Relaxed structures: F-43m GaP(110) on Fm-3m CeO2(110)

1 cell of GaP(110) on 1 of CeO2(110), with [1-10] along [1-10]; the film is strained by −0.2% and −0.2% in the plane and +0.3% along its normal. The learned potential PET-MAD placed the film on the substrate, for up to three pairs of terminations. DFT then relaxed up to 6 Å on each side of the interface, with the rest of the substrate held and the rest of the film rigid, and the same atoms of each slab alone.

The interface (10 Ce, 10 Ga, 20 O and 10 P atoms), relaxed in r2SCAN+rVV10:
50
Lattice="3.8341 0 0 0 5.4222 0 0 0 50.4" pbc="T T F"
O 0 1.415 6.783
O 3.826 3.987 6.787
Ce 1.918 2.706 6.911
Ce 0.001 5.419 8.547
O 1.92 1.36 8.658
O 1.917 4.057 8.658
O 0.001 1.354 10.574
Ce 1.918 2.711 10.618
O 3.833 4.06 10.573
Ce 0 0 12.482
O 1.917 1.355 12.482
O 1.917 4.067 12.482
O 0 1.355 14.399
Ce 1.917 2.711 14.399
O 0 4.067 14.399
Ce 0 0 16.317
O 1.917 1.355 16.317
O 1.917 4.067 16.317
O 0 1.355 18.234
Ce 1.917 2.711 18.234
O 0 4.067 18.234
O 1.917 4.069 20.135
Ce 0 5.41 20.137
O 1.917 1.357 20.177
O 0 4.015 21.984
Ce 1.917 2.725 22.088
O 0 1.314 22.167
O 1.917 4.159 23.731
Ce 0 5.337 23.909
O 1.917 1.288 24.39
Ga 1.917 2.181 26.078
P 0 3.473 26.145
P 1.917 0.716 27.977
Ga 3.834 4.778 28.067
Ga 1.917 2.057 29.924
P 0 3.416 29.972
P 1.917 0.716 31.875
Ga 3.833 4.779 31.874
Ga 1.916 2.068 33.8
P 0 3.427 33.801
P 1.917 0.716 35.727
Ga 3.833 4.779 35.727
Ga 1.916 2.068 37.653
P 0 3.427 37.654
P 1.919 0.741 39.594
Ga 0.003 4.797 39.553
P 0.005 3.43 41.486
Ga 1.923 2.072 41.573
Ga 0 5.165 43.026
P 1.918 0.879 43.627

The strained slab of F-43m GaP(110) alone (10 Ga and 10 P atoms), relaxed in r2SCAN+rVV10:
20
Lattice="3.8341 0 0 0 5.4222 0 0 0 32" pbc="T T F"
P 3.83 3.561 7.137
Ga 1.911 2.425 7.738
Ga 0 4.755 9.191
P 1.916 0.69 9.278
Ga 1.914 2.057 11.211
P 3.831 3.423 11.17
P 1.911 0.687 13.111
Ga 3.827 4.75 13.11
Ga 1.91 2.039 15.036
P 3.828 3.398 15.037
P 1.911 0.687 16.963
Ga 3.827 4.75 16.963
Ga 1.91 2.039 18.889
P 3.828 3.398 18.89
P 1.914 0.712 20.83
Ga 3.831 4.768 20.79
P 3.833 3.401 22.722
Ga 1.917 2.043 22.809
Ga 3.828 5.136 24.262
P 1.912 0.85 24.863
